Relaxed structures from a DFT study of these cases:
- Cl on Si's site in CoSi (P213)
- off-center Cl on Co's site in CoSi (P213)
- interstitial Cl in CoSi (P213)

They can include metastable forms and reference structures, such as a clean host or a free molecule. Learned potentials proposed many of the starting structures, and made any amorphous part.

A periodic cell (ClCo108Si108), relaxed in r2SCAN:
217
Lattice="13.1487 0 0 0 13.1487 0 0 0 13.1487" pbc="T T T"
Co 5.059 0.623 0.628
Co 9.387 0.621 0.645
Co 5.012 5.03 0.637
Co 9.396 5.015 0.64
Co 0.631 9.433 0.644
Co 5.038 9.408 0.637
Co 9.403 9.403 0.639
Co 0.632 0.575 0.66
Si 10.185 2.816 0.746
Si 5.906 2.881 0.674
Si 5.897 7.265 0.683
Si 10.267 7.259 0.692
Si 1.576 7.399 0.693
Si 1.51 11.618 0.69
Si 5.911 11.628 0.681
Si 10.263 11.631 0.688
Co 0.636 5.421 0.797
Si 1.684 2.408 1.248
Si 3.006 0.521 1.513
Si 11.606 0.648 1.511
Si 7.254 0.675 1.509
Si 7.253 5.074 1.506
Si 7.265 9.447 1.506
Si 2.893 9.461 1.523
Si 11.625 9.468 1.513
Co 8.091 2.828 1.568
Co 3.777 2.855 1.553
Si 2.882 5.145 1.551
Si 11.611 5.097 1.558
Co 8.126 7.21 1.553
Co 3.772 7.256 1.559
Co 12.47 7.276 1.594
Co 3.775 11.56 1.551
Co 8.124 11.591 1.556
Co 12.5 11.595 1.566
Co 12.365 2.786 1.681
Co 5.925 3.751 2.826
Co 5.946 8.13 2.835
Co 10.312 8.132 2.84
Co 1.534 12.493 2.847
Co 5.933 12.504 2.831
Co 10.296 12.497 2.842
Si 5.077 1.508 2.873
Si 9.421 1.492 2.896
Co 1.526 3.821 2.913
Co 10.283 3.75 2.866
Si 5.07 5.9 2.881
Si 9.437 5.896 2.889
Co 1.559 8.172 2.872
Si 0.678 10.282 2.896
Si 5.083 10.265 2.888
Si 9.442 10.267 2.882
Si 0.534 1.428 3.006
Si 0.674 5.989 2.987
Co 7.204 1.548 3.746
Co 2.797 1.552 3.689
Si 3.701 3.711 3.714
Si 8.064 3.702 3.712
Co 7.21 5.937 3.744
Si 3.711 8.096 3.71
Si 8.082 8.08 3.702
Si 12.445 8.109 3.729
Co 7.215 10.315 3.746
Si 12.432 12.437 3.73
Si 3.698 12.45 3.709
Si 8.07 12.457 3.703
Co 11.536 1.522 3.798
Si 12.42 3.715 3.751
Co 2.85 5.96 3.778
Co 11.574 5.958 3.779
Co 2.838 10.323 3.755
Co 11.58 10.318 3.757
Co 5.014 0.643 5.007
Co 9.392 0.628 5.035
Co 5.03 5.029 5.023
Co 9.397 5.029 5.033
Co 0.635 9.417 5.039
Co 5.031 9.411 5.028
Co 9.402 9.405 5.029
Co 0.632 0.619 5.067
Si 1.499 2.878 5.082
Si 5.886 2.879 5.062
Si 10.253 2.883 5.093
Co 0.623 5.041 5.058
Si 1.513 7.281 5.093
Si 5.897 7.267 5.067
Si 10.261 7.268 5.085
Si 1.504 11.633 5.079
Si 5.891 11.644 5.067
Si 10.258 11.637 5.081
Si 2.874 0.685 5.872
Si 7.253 0.684 5.886
Si 11.626 0.676 5.918
Co 3.739 2.826 5.916
Co 8.116 2.83 5.938
Si 2.884 5.075 5.891
Si 7.261 5.074 5.887
Si 11.629 5.079 5.914
Co 3.755 7.228 5.935
Co 8.124 7.217 5.939
Co 12.505 7.224 5.948
Si 2.882 9.458 5.892
Si 7.263 9.453 5.89
Si 11.634 9.454 5.902
Co 3.746 11.599 5.929
Co 8.12 11.596 5.937
Co 12.5 11.592 5.946
Co 12.498 2.83 5.952
Si 5.074 1.504 7.242
Co 1.555 3.747 7.204
Co 5.942 3.745 7.197
Co 10.311 3.743 7.222
Si 5.087 5.9 7.239
Co 1.554 8.14 7.218
Co 5.945 8.135 7.209
Co 10.315 8.13 7.222
Co 1.556 12.503 7.213
Co 5.938 12.507 7.205
Co 10.309 12.501 7.223
Si 0.68 1.496 7.25
Si 9.442 1.501 7.26
Si 0.684 5.901 7.264
Si 9.452 5.894 7.264
Si 0.684 10.276 7.263
Si 5.076 10.278 7.254
Si 9.447 10.27 7.263
Co 2.844 1.532 8.096
Co 7.217 1.543 8.11
Co 11.59 1.548 8.13
Si 3.719 3.693 8.053
Si 8.08 3.699 8.075
Si 12.452 3.699 8.092
Co 7.222 5.942 8.118
Co 11.594 5.94 8.137
Co 2.849 5.961 8.09
Si 3.71 8.102 8.066
Si 8.086 8.085 8.08
Si 12.46 8.087 8.084
Co 2.837 10.321 8.117
Co 7.218 10.316 8.125
Co 11.592 10.317 8.13
Si 3.703 12.456 8.069
Si 8.078 12.457 8.077
Si 12.455 12.454 8.081
Si 1.484 2.836 9.34
Co 0.633 0.62 9.383
Co 5.039 0.621 9.375
Co 9.4 0.63 9.399
Si 5.915 2.876 9.42
Si 10.256 2.87 9.432
Co 0.631 5.04 9.386
Co 5.065 5.034 9.368
Co 9.401 5.027 9.399
Si 1.515 7.281 9.431
Si 5.91 7.274 9.441
Co 0.638 9.413 9.401
Co 5.035 9.411 9.396
Co 9.409 9.403 9.409
Si 1.509 11.632 9.439
Si 5.897 11.636 9.442
Si 10.27 7.26 9.455
Si 10.269 11.636 9.451
Si 2.89 0.67 10.248
Co 3.824 2.769 10.249
Si 2.974 5.157 10.171
Si 7.256 0.671 10.256
Si 11.627 0.679 10.263
Co 8.103 2.815 10.294
Co 12.504 2.825 10.343
Si 7.269 5.072 10.264
Si 11.657 5.058 10.285
Co 8.128 7.22 10.316
Co 12.497 7.239 10.309
Co 3.773 7.254 10.304
Si 2.886 9.466 10.258
Si 7.267 9.451 10.268
Si 11.639 9.453 10.273
Co 3.753 11.589 10.303
Co 8.129 11.59 10.315
Co 12.506 11.594 10.312
Co 1.827 3.765 11.277
Co 10.177 3.74 11.543
Si 0.682 1.399 11.591
Si 5.087 1.483 11.621
Si 9.413 1.477 11.631
Co 5.943 3.744 11.58
Si 5.084 5.895 11.627
Si 9.433 5.907 11.644
Si 0.727 5.97 11.572
Co 5.946 8.129 11.592
Co 10.325 8.115 11.609
Co 1.57 8.162 11.579
Si 0.685 10.277 11.636
Si 5.08 10.271 11.635
Si 9.451 10.262 11.64
Co 1.567 12.471 11.58
Co 5.946 12.494 11.589
Co 10.309 12.498 11.593
Si 3.775 3.659 12.424
Si 3.721 8.105 12.45
Si 3.721 12.444 12.439
Co 2.861 1.495 12.495
Co 7.21 1.539 12.502
Co 11.557 1.517 12.501
Si 8.049 3.695 12.466
Co 7.21 5.938 12.509
Co 11.619 5.924 12.505
Co 2.845 5.979 12.491
Si 8.084 8.079 12.465
Si 12.469 8.094 12.473
Co 2.844 10.318 12.512
Co 7.222 10.308 12.505
Co 11.592 10.318 12.507
Si 12.453 12.441 12.458
Si 8.079 12.45 12.459
Si 12.026 3.689 12.573
Cl 0.919 3.711 12.993

A periodic cell (ClCo107Si108), relaxed in r2SCAN:
216
Lattice="13.1487 0 0 0 13.1487 0 0 0 13.1487" pbc="T T T"
Co 5.074 0.64 0.626
Co 9.357 0.633 0.618
Si 1.75 3.203 0.643
Co 5.033 5.034 0.644
Co 9.401 5.027 0.634
Co 0.611 5.062 0.641
Co 0.627 9.402 0.642
Co 5.019 9.406 0.639
Co 9.398 9.401 0.635
Si 5.912 2.89 0.68
Si 10.241 2.879 0.66
Si 1.506 7.272 0.686
Si 5.896 7.268 0.684
Si 10.27 7.264 0.684
Si 1.466 11.637 0.657
Si 5.889 11.633 0.682
Si 10.236 11.627 0.67
Cl 0.732 1.318 0.875
Si 11.483 0.625 1.467
Si 7.254 0.685 1.509
Co 3.772 2.856 1.549
Si 7.263 5.075 1.506
Si 11.622 5.079 1.501
Si 7.256 9.447 1.504
Si 2.864 9.457 1.507
Si 11.636 9.458 1.506
Co 12.505 11.636 1.53
Si 3.071 0.655 1.601
Co 8.126 2.836 1.551
Co 12.445 2.788 1.555
Si 2.919 5.148 1.566
Co 3.754 7.243 1.555
Co 8.129 7.216 1.552
Co 12.503 7.221 1.556
Co 3.744 11.586 1.557
Co 8.11 11.587 1.553
Co 10.316 3.739 2.824
Co 5.939 3.752 2.834
Co 1.549 8.132 2.835
Co 5.939 8.128 2.834
Co 10.317 8.128 2.83
Co 5.931 12.506 2.835
Si 5.104 1.523 2.894
Si 9.434 1.502 2.879
Co 1.546 3.774 2.865
Si 0.677 5.908 2.893
Si 5.083 5.905 2.886
Si 9.449 5.89 2.876
Si 0.688 10.286 2.879
Si 5.069 10.266 2.879
Si 9.443 10.264 2.876
Co 1.585 12.497 2.859
Co 10.276 12.483 2.851
Si 0.684 1.598 3.148
Co 11.591 1.53 3.738
Co 7.221 1.552 3.749
Si 3.709 3.709 3.712
Si 8.083 3.701 3.699
Si 12.44 3.717 3.714
Co 7.219 5.936 3.747
Co 11.592 5.938 3.741
Si 3.701 8.087 3.704
Si 8.082 8.08 3.699
Si 12.459 8.088 3.698
Co 7.208 10.312 3.747
Co 11.599 10.328 3.732
Si 3.712 12.433 3.737
Si 8.068 12.455 3.703
Si 12.481 12.477 3.667
Co 2.854 1.55 3.76
Co 2.839 5.948 3.758
Co 2.839 10.305 3.755
Co 5.029 0.639 5.029
Co 9.406 0.636 5.02
Co 0.639 5.032 5.033
Co 5.027 5.028 5.027
Co 9.408 5.021 5.02
Co 0.636 9.399 5.024
Co 5.023 9.402 5.028
Co 9.406 9.402 5.021
Co 0.645 0.61 5.098
Si 1.539 2.904 5.118
Si 5.898 2.882 5.073
Si 10.273 2.873 5.065
Si 1.503 7.264 5.075
Si 5.893 7.262 5.072
Si 10.271 7.26 5.068
Si 1.509 11.619 5.082
Si 5.892 11.636 5.076
Si 10.271 11.634 5.07
Si 2.895 0.676 5.91
Si 7.263 0.682 5.892
Si 11.632 0.676 5.894
Co 3.751 2.835 5.939
Co 8.13 2.83 5.932
Co 12.511 2.828 5.93
Si 2.881 5.078 5.902
Si 7.265 5.07 5.89
Si 11.64 5.072 5.892
Co 3.748 7.213 5.94
Co 8.128 7.213 5.935
Co 12.506 7.213 5.936
Si 2.879 9.442 5.897
Si 7.261 9.447 5.891
Si 11.64 9.449 5.884
Co 3.75 11.583 5.949
Co 8.125 11.591 5.935
Co 12.507 11.588 5.93
Co 5.937 3.747 7.21
Co 10.317 3.743 7.207
Co 1.551 3.751 7.229
Co 1.55 8.124 7.218
Co 5.935 8.124 7.216
Co 10.316 8.125 7.211
Co 1.561 12.494 7.22
Co 5.937 12.505 7.214
Co 10.312 12.502 7.21
Si 0.686 1.507 7.264
Si 5.074 1.504 7.259
Si 9.448 1.502 7.253
Si 0.682 5.894 7.268
Si 5.07 5.891 7.263
Si 9.451 5.889 7.258
Si 0.681 10.265 7.259
Si 5.071 10.265 7.265
Si 9.447 10.266 7.258
Co 2.838 1.547 8.125
Co 7.215 1.551 8.12
Co 11.589 1.55 8.115
Si 3.702 3.701 8.079
Si 8.081 3.699 8.073
Si 12.458 3.699 8.075
Co 2.83 5.936 8.132
Co 7.214 5.935 8.125
Co 11.595 5.935 8.125
Si 3.697 8.076 8.085
Si 8.079 8.078 8.079
Si 12.458 8.079 8.08
Co 2.831 10.308 8.128
Co 7.211 10.313 8.127
Co 11.592 10.312 8.122
Si 12.455 12.448 8.068
Si 3.702 12.452 8.086
Si 8.076 12.455 8.077
Co 0.64 0.618 9.365
Co 5.028 0.636 9.397
Co 9.396 0.632 9.393
Si 1.507 2.871 9.434
Si 5.894 2.879 9.436
Si 10.261 2.873 9.438
Co 0.639 5.016 9.415
Co 5.022 5.022 9.405
Co 9.402 5.023 9.4
Si 10.269 7.26 9.447
Co 0.633 9.399 9.404
Co 5.017 9.401 9.408
Co 9.402 9.401 9.403
Si 1.503 11.626 9.442
Si 10.267 11.634 9.447
Si 1.503 7.258 9.453
Si 5.887 7.259 9.45
Si 5.884 11.635 9.45
Si 11.627 0.669 10.241
Si 2.893 0.674 10.263
Si 7.254 0.678 10.261
Co 3.753 2.834 10.297
Co 8.118 2.832 10.303
Co 12.489 2.839 10.294
Si 2.873 5.064 10.275
Si 7.262 5.074 10.265
Si 11.636 5.074 10.267
Co 3.74 7.208 10.323
Co 8.125 7.215 10.315
Co 12.505 7.214 10.318
Si 2.871 9.447 10.273
Si 7.255 9.447 10.269
Si 11.637 9.453 10.272
Co 3.734 11.59 10.322
Co 8.118 11.589 10.31
Co 12.509 11.592 10.312
Si 0.669 1.456 11.504
Si 5.083 1.5 11.621
Si 9.42 1.498 11.617
Co 1.542 3.713 11.593
Co 5.949 3.747 11.581
Co 10.302 3.745 11.577
Si 0.684 5.895 11.636
Si 5.075 5.897 11.641
Si 9.446 5.894 11.637
Co 1.55 8.124 11.599
Co 5.932 8.126 11.595
Co 10.316 8.126 11.593
Si 0.672 10.262 11.639
Si 5.061 10.269 11.643
Si 9.447 10.269 11.636
Co 1.537 12.511 11.596
Co 5.93 12.503 11.591
Co 10.302 12.503 11.582
Si 3.765 3.707 12.412
Si 12.44 3.708 12.449
Si 8.064 12.451 12.449
Co 2.898 1.534 12.483
Co 11.546 1.549 12.465
Co 7.213 1.558 12.496
Si 8.081 3.704 12.451
Co 2.832 5.925 12.517
Co 7.215 5.94 12.507
Co 11.588 5.94 12.503
Si 3.695 8.08 12.463
Si 8.079 8.081 12.459
Si 12.456 8.083 12.461
Co 2.824 10.309 12.507
Co 7.207 10.311 12.505
Co 11.591 10.326 12.513
Si 3.678 12.466 12.476
Si 12.483 12.502 12.481

A periodic cell (ClCo108Si107), relaxed in r2SCAN:
216
Lattice="13.1487 0 0 0 13.1487 0 0 0 13.1487" pbc="T T T"
Co 0.631 0.631 0.631
Co 5.032 0.626 0.626
Co 9.407 0.637 0.636
Si 1.47 2.87 0.644
Co 0.626 5.032 0.626
Co 5.001 5.021 0.639
Co 9.401 5.023 0.64
Co 0.636 9.407 0.637
Co 5.024 9.404 0.637
Co 9.406 9.403 0.639
Si 5.895 2.881 0.683
Si 10.267 2.878 0.684
Si 1.5 7.272 0.674
Si 5.888 7.258 0.69
Si 10.271 7.26 0.686
Si 1.501 11.634 0.68
Si 5.894 11.631 0.678
Si 10.273 11.64 0.684
Si 2.835 5.127 1.435
Si 2.87 0.644 1.47
Si 7.272 0.674 1.5
Si 11.634 0.68 1.501
Co 3.725 2.795 1.515
Si 7.257 5.074 1.511
Si 11.635 5.071 1.506
Co 12.509 7.212 1.55
Si 7.263 9.45 1.505
Si 11.643 9.45 1.505
Si 2.878 9.452 1.503
Co 3.745 11.59 1.546
Co 8.13 2.822 1.554
Co 12.506 2.829 1.55
Co 3.744 7.222 1.551
Co 8.13 7.214 1.555
Co 8.133 11.59 1.55
Co 12.511 11.593 1.553
Si 5.127 1.435 2.835
Co 1.515 3.725 2.795
Co 5.987 3.74 2.827
Co 10.316 3.743 2.831
Co 1.554 8.13 2.822
Co 5.944 8.129 2.831
Co 10.323 8.127 2.83
Co 1.55 12.506 2.829
Co 5.954 12.479 2.824
Co 10.318 12.506 2.831
Si 0.644 1.47 2.87
Si 9.452 1.503 2.878
Si 0.683 5.895 2.881
Si 5.085 5.906 2.904
Si 9.455 5.89 2.88
Si 0.684 10.267 2.878
Si 5.072 10.264 2.875
Si 9.454 10.269 2.878
Cl 3.533 3.533 3.533
Co 2.795 1.515 3.725
Co 11.59 1.546 3.745
Co 7.222 1.551 3.744
Si 8.089 3.7 3.704
Si 12.446 3.693 3.706
Co 7.236 5.95 3.748
Co 11.599 5.934 3.745
Co 2.827 5.987 3.74
Si 3.704 8.089 3.7
Si 8.09 8.085 3.7
Si 12.466 8.079 3.697
Co 2.831 10.316 3.743
Co 7.219 10.313 3.747
Co 11.596 10.315 3.745
Si 3.706 12.446 3.693
Si 8.088 12.456 3.7
Si 12.457 12.454 3.7
Co 0.626 0.626 5.032
Co 5.021 0.639 5.001
Co 9.404 0.637 5.024
Co 0.639 5.001 5.021
Co 9.408 5.024 5.029
Co 0.64 9.401 5.023
Co 5.029 9.408 5.024
Co 9.411 9.406 5.024
Si 1.435 2.835 5.127
Si 5.906 2.904 5.085
Si 10.264 2.875 5.072
Co 5.085 5.085 5.085
Si 1.511 7.257 5.074
Si 5.904 7.269 5.083
Si 10.278 7.261 5.07
Si 1.506 11.635 5.071
Si 5.893 11.641 5.07
Si 10.272 11.64 5.071
Si 2.881 0.683 5.895
Si 7.258 0.69 5.888
Si 11.631 0.678 5.894
Co 8.129 2.831 5.944
Si 2.904 5.085 5.906
Si 7.269 5.083 5.904
Si 11.641 5.07 5.893
Co 3.748 7.236 5.95
Co 8.141 7.223 5.943
Co 12.516 7.21 5.935
Si 11.645 9.45 5.89
Si 2.88 9.455 5.89
Si 7.266 9.454 5.893
Co 3.745 11.599 5.934
Co 8.128 11.598 5.938
Co 12.51 11.594 5.938
Co 3.74 2.827 5.987
Co 12.479 2.824 5.954
Co 1.551 3.744 7.222
Co 5.95 3.748 7.236
Co 10.313 3.747 7.219
Co 1.555 8.13 7.214
Co 5.943 8.141 7.223
Co 10.323 8.13 7.215
Co 1.55 12.509 7.212
Co 5.935 12.516 7.21
Co 10.316 12.507 7.217
Si 0.674 1.5 7.272
Si 5.074 1.511 7.257
Si 9.45 1.505 7.263
Si 0.69 5.888 7.258
Si 5.083 5.904 7.269
Si 9.454 5.893 7.266
Si 0.686 10.271 7.26
Si 5.07 10.278 7.261
Si 9.452 10.272 7.262
Co 2.822 1.554 8.13
Co 7.214 1.555 8.13
Co 11.59 1.55 8.133
Si 3.7 3.704 8.089
Si 8.085 3.7 8.09
Si 12.456 3.7 8.088
Co 2.831 5.944 8.129
Co 7.223 5.943 8.141
Co 11.598 5.938 8.128
Si 3.7 8.09 8.085
Si 8.085 8.085 8.085
Si 12.465 8.081 8.08
Co 2.83 10.323 8.127
Co 7.215 10.323 8.13
Co 11.597 10.319 8.128
Si 3.697 12.466 8.079
Si 8.08 12.465 8.081
Si 12.46 12.461 8.083
Co 0.637 0.636 9.407
Co 5.023 0.64 9.401
Co 9.403 0.639 9.406
Co 0.637 5.024 9.404
Co 5.024 5.029 9.408
Co 9.406 5.024 9.411
Si 1.505 7.263 9.45
Co 0.639 9.406 9.403
Co 5.024 9.411 9.406
Co 9.407 9.407 9.407
Si 1.505 11.643 9.45
Si 5.89 11.645 9.45
Si 1.503 2.878 9.452
Si 5.89 2.88 9.455
Si 10.269 2.878 9.454
Si 5.893 7.266 9.454
Si 10.272 7.262 9.452
Si 10.271 11.642 9.452
Si 2.878 0.684 10.267
Si 7.26 0.686 10.271
Si 11.64 0.684 10.273
Co 3.743 2.831 10.316
Co 8.127 2.83 10.323
Co 12.506 2.831 10.318
Si 2.875 5.072 10.264
Si 7.261 5.07 10.278
Si 11.64 5.071 10.272
Co 3.747 7.219 10.313
Co 8.13 7.215 10.323
Co 12.507 7.217 10.316
Si 2.878 9.454 10.269
Si 7.262 9.452 10.272
Si 11.642 9.452 10.271
Co 3.745 11.596 10.315
Co 8.128 11.597 10.319
Co 12.51 11.596 10.318
Si 0.68 1.501 11.634
Si 5.071 1.506 11.635
Si 9.45 1.505 11.643
Co 1.546 3.745 11.59
Co 5.934 3.745 11.599
Co 10.315 3.745 11.596
Si 0.678 5.894 11.631
Si 5.07 5.893 11.641
Si 9.45 5.89 11.645
Co 1.55 8.133 11.59
Co 5.938 8.128 11.598
Co 10.319 8.128 11.597
Si 0.684 10.273 11.64
Si 5.071 10.272 11.64
Si 9.452 10.271 11.642
Co 1.553 12.511 11.593
Co 5.938 12.51 11.594
Co 10.318 12.51 11.596
Si 3.693 3.706 12.446
Co 7.212 1.55 12.509
Co 2.829 1.55 12.506
Co 11.593 1.553 12.511
Si 8.079 3.697 12.466
Si 12.454 3.7 12.457
Co 7.21 5.935 12.516
Co 11.594 5.938 12.51
Co 2.824 5.954 12.479
Si 3.7 8.088 12.456
Si 8.081 8.08 12.465
Si 12.461 8.083 12.46
Co 2.831 10.318 12.506
Co 7.217 10.316 12.507
Co 11.596 10.318 12.51
Si 3.7 12.457 12.454
Si 8.083 12.46 12.461
Si 12.46 12.46 12.46
